Relaxed structures: Fm-3m VH2(111) on P4/mbm Nb3Si2(111)

15 cells of VH2(111) on 2 of Nb3Si2(111), with [2-31] along [01-1]; the film is strained by +2.5% and −3.7% in the plane and +0.4% along its normal. The learned potential PET-MAD placed the film on the substrate, for up to three pairs of terminations. DFT then relaxed up to 6 Å on each side of the interface, with the rest of the substrate held and the rest of the film rigid, and the same atoms of each slab alone.

The interface (H120Nb60Si40V60), relaxed in r2SCAN+rVV10:
280
Lattice="7.5754 0 0 -3.2294 14.8026 0 0 0 38.4" pbc="T T F"
Si -0.388 3.362 7.663
Si -2.003 10.764 7.663
Nb 1.669 1.712 7.791
Nb 0.055 9.114 7.791
Nb 6.538 0.954 8.593
Nb 1.825 4.508 8.596
Nb 4.923 8.355 8.593
Nb 0.211 11.909 8.596
Nb 4.722 3.231 8.656
Nb -0.783 5.797 8.653
Nb 3.107 10.633 8.656
Nb -2.398 13.199 8.653
Si 4.126 5.828 8.844
Si 2.512 13.23 8.844
Nb 3.741 0.043 9.513
Nb 2.126 7.444 9.513
Si 1.152 0.583 9.958
Si 2.656 2.451 9.963
Si -0.463 7.984 9.958
Si 1.041 9.852 9.963
Nb 0.062 3.003 10.361
Nb -1.553 10.405 10.361
Si 5.584 4.654 10.611
Si 3.969 12.055 10.611
Nb 4.877 2.175 11.295
Nb 3.024 4.622 11.309
Nb 0.28 5.873 11.295
Nb 5.069 7.163 11.307
Nb 3.263 9.577 11.295
Nb 1.409 12.024 11.309
Nb -1.335 13.274 11.295
Nb 3.454 14.564 11.307
Si 2.5 7.137 12.013
Si 0.886 14.539 12.013
Nb 2.094 1.362 12.309
Nb 0.479 8.763 12.309
Si 7.088 1.907 12.728
Si 1.013 3.77 12.728
Si 5.473 9.308 12.728
Si -0.602 11.171 12.728
Nb 5.994 4.324 13.165
Nb 4.379 11.726 13.165
Si 3.988 5.94 13.44
Si 2.373 13.341 13.44
Nb 5.06 1.07 14.132
Nb 3.229 3.5 14.132
Nb 1.399 5.93 14.132
Nb -1.366 7.201 14.132
Nb 3.446 8.472 14.132
Nb 1.615 10.901 14.132
Nb -0.216 13.331 14.132
Nb -2.98 14.602 14.132
Si 2.471 1.06 14.823
Si 0.856 8.462 14.823
Nb 0.465 2.676 15.099
Nb -1.149 10.077 15.099
Si 5.451 3.209 15.54
Si -0.607 5.092 15.54
Si 3.837 10.61 15.54
Si -2.222 12.493 15.54
Nb 4.367 5.62 15.96
Nb 2.768 13.022 15.956
Si 2.356 7.24 16.22
Si 0.767 14.648 16.211
Nb 3.444 2.361 16.938
Nb 4.589 8.515 16.947
Nb 0.013 12.194 16.945
Nb -1.792 14.647 16.931
Nb 6.229 1.124 16.954
Nb 1.599 4.791 16.96
Nb -0.227 7.235 16.958
Nb 1.836 9.762 16.956
Si 0.884 2.35 17.68
Si -0.709 9.744 17.67
Nb 6.415 3.987 17.927
Nb 4.845 11.363 17.932
Si 3.818 4.483 18.318
Si 5.329 6.392 18.319
Si 2.254 11.894 18.328
Si 3.763 13.803 18.28
Nb 2.703 6.928 18.688
Nb 1.163 14.356 18.688
Si 2.408 1.147 19.268
Si 0.736 8.511 19.306
Nb -0.211 1.115 19.734
Nb 5.681 8.554 19.701
Nb -1.577 13.483 19.69
Nb 4.638 2.445 19.802
Nb 1.838 3.669 19.775
Nb 0.231 11.105 19.762
Nb -0.188 6.101 19.945
Nb 2.947 9.885 19.909
Si -0.722 3.624 20.571
Nb 4.592 5.348 20.596
Si -2.251 11.009 20.583
Nb 3.302 12.72 20.558
Si 5.366 0.273 21.047
Si 2.021 5.912 21.006
Si 3.582 7.736 21.016
Si 0.676 13.328 20.984
H -1.442 8.768 21.594
H 4.592 2.081 21.737
H 1.97 2.76 21.839
H -0.092 0.844 21.918
H -1.161 6.529 21.907
H 2.639 10.518 21.915
H 0.071 11.3 21.863
H -0.699 14.587 22.033
H 0.77 8.622 22.12
H 4.49 12.681 22.165
V -1.291 12.754 22.316
H -0.712 3.624 22.355
H 4.207 4.719 22.363
V 1.492 1.088 22.736
V 6.255 2.007 22.689
V 3.549 3.069 22.739
V 0.941 3.995 22.749
H 1.512 5.64 22.72
V -0.543 9.861 22.694
H 3.573 7.657 22.794
V 5.277 7.844 22.824
V 4.189 10.938 22.819
V 1.557 11.801 22.765
H 2.028 13.49 22.794
V 5.906 5.001 22.905
V 0.398 6.959 22.853
V 2.393 8.967 22.889
V 3.662 14.087 22.873
V 3.136 6.001 23.116
V 0.807 14.698 23.086
H 0.369 2.362 23.346
H -1.646 11.197 23.344
H -2.187 14.194 23.33
H 3.135 1.428 23.385
H 5.224 3.329 23.432
H 4.135 9.249 23.391
H 1.119 10.184 23.412
H 5.714 0.491 23.523
H 2.559 4.325 23.491
H -0.066 5.331 23.47
H -0.727 8.246 23.471
H 3.199 12.272 23.481
H 0.312 13.011 23.467
H 4.85 6.28 23.558
H 1.969 7.331 23.551
H 1.471 1.042 24.553
H 6.31 2.028 24.563
H 3.581 3 24.592
H 0.868 3.973 24.602
H 5.064 7.952 24.649
H -0.486 9.939 24.551
H 4.34 10.934 24.619
H 1.6 11.891 24.616
H -1.162 12.862 24.581
H 5.715 4.945 24.701
H 0.238 6.961 24.675
H 2.304 8.954 24.685
H 3.708 13.887 24.667
H 4.21 0.031 24.82
H 2.974 5.961 24.853
V 0.386 2.33 25.189
V 1.166 10.25 25.235
V -1.591 11.229 25.212
V -2.204 14.209 25.231
V 5.872 0.414 25.29
V 3.099 1.377 25.251
V 5.225 3.306 25.254
V 2.495 4.296 25.281
V -0.216 5.296 25.269
V 4.645 6.293 25.317
V 1.866 7.297 25.308
V -0.879 8.298 25.252
V 3.949 9.284 25.259
V 3.257 12.234 25.271
V 0.501 13.167 25.284
H -0.051 0.718 25.876
H 4.745 1.695 25.88
H 2.002 2.665 25.866
H -0.698 3.642 25.865
H 4.148 4.632 25.889
H 1.408 5.632 25.889
H -1.288 6.641 25.884
H 3.524 7.632 25.885
H 0.748 8.618 25.878
H -1.988 9.598 25.876
H 2.813 10.58 25.88
H 0.049 11.527 25.866
H -2.669 12.559 25.868
H 2.16 13.545 25.886
H -0.579 14.525 25.882
H 5.837 0.377 27.078
H 3.097 1.364 27.078
H 0.356 2.351 27.078
H 5.191 3.338 27.078
H 2.451 4.325 27.078
H -0.29 5.312 27.078
H 4.545 6.298 27.078
H 1.805 7.285 27.078
H -0.935 8.272 27.078
H 3.9 9.259 27.078
H 1.159 10.246 27.078
H -1.581 11.233 27.078
H 3.254 12.219 27.078
H 0.513 13.206 27.078
H -2.227 14.193 27.078
V -0.093 0.708 27.684
V 4.742 1.694 27.684
V 2.002 2.681 27.684
V -0.739 3.668 27.684
V 4.096 4.655 27.684
V 1.356 5.642 27.684
V -1.385 6.629 27.684
V 3.45 7.615 27.684
V 0.71 8.602 27.684
V -2.031 9.589 27.684
V 2.804 10.576 27.684
V 0.064 11.563 27.684
V -2.676 12.55 27.684
V 2.158 13.537 27.684
V -0.582 14.523 27.684
H 4.297 0.048 28.303
H 1.556 1.035 28.303
H 6.391 2.022 28.303
H 3.651 3.009 28.303
H 0.91 3.996 28.303
H 5.745 4.983 28.303
H 3.005 5.97 28.303
H 0.265 6.956 28.303
H 5.099 7.943 28.303
H 2.359 8.93 28.303
H -0.381 9.917 28.303
H 4.454 10.904 28.303
H 1.713 11.891 28.303
H -1.027 12.877 28.303
H 3.808 13.864 28.303
H -0.098 0.697 29.506
H 4.737 1.684 29.506
H 1.997 2.671 29.506
H -0.744 3.657 29.506
H 4.091 4.644 29.506
H 1.351 5.631 29.506
H -1.39 6.618 29.506
H 3.445 7.605 29.506
H 0.705 8.592 29.506
H -2.036 9.579 29.506
H 2.799 10.565 29.506
H 0.059 11.552 29.506
H -2.682 12.539 29.506
H 2.153 13.526 29.506
H -0.587 14.513 29.506
V 4.3 0.039 30.053
V 1.559 1.026 30.053
V 6.394 2.012 30.053
V 3.654 2.999 30.053
V 0.913 3.986 30.053
V 5.748 4.973 30.053
V 3.008 5.96 30.053
V 0.268 6.947 30.053
V 5.103 7.933 30.053
V 2.362 8.92 30.053
V -0.378 9.907 30.053
V 4.457 10.894 30.053
V 1.716 11.881 30.053
V -1.024 12.868 30.053
V 3.811 13.854 30.053
H 5.923 0.368 30.841
H 3.183 1.355 30.841
H 0.443 2.342 30.841
H 5.278 3.329 30.841
H 2.537 4.316 30.841
H -0.203 5.303 30.841
H 4.632 6.29 30.841
H 1.891 7.276 30.841
H -0.849 8.263 30.841
H 3.986 9.25 30.841
H 1.246 10.237 30.841
H -1.495 11.224 30.841
H 3.34 12.211 30.841
H 0.6 13.197 30.841
H -2.141 14.184 30.841
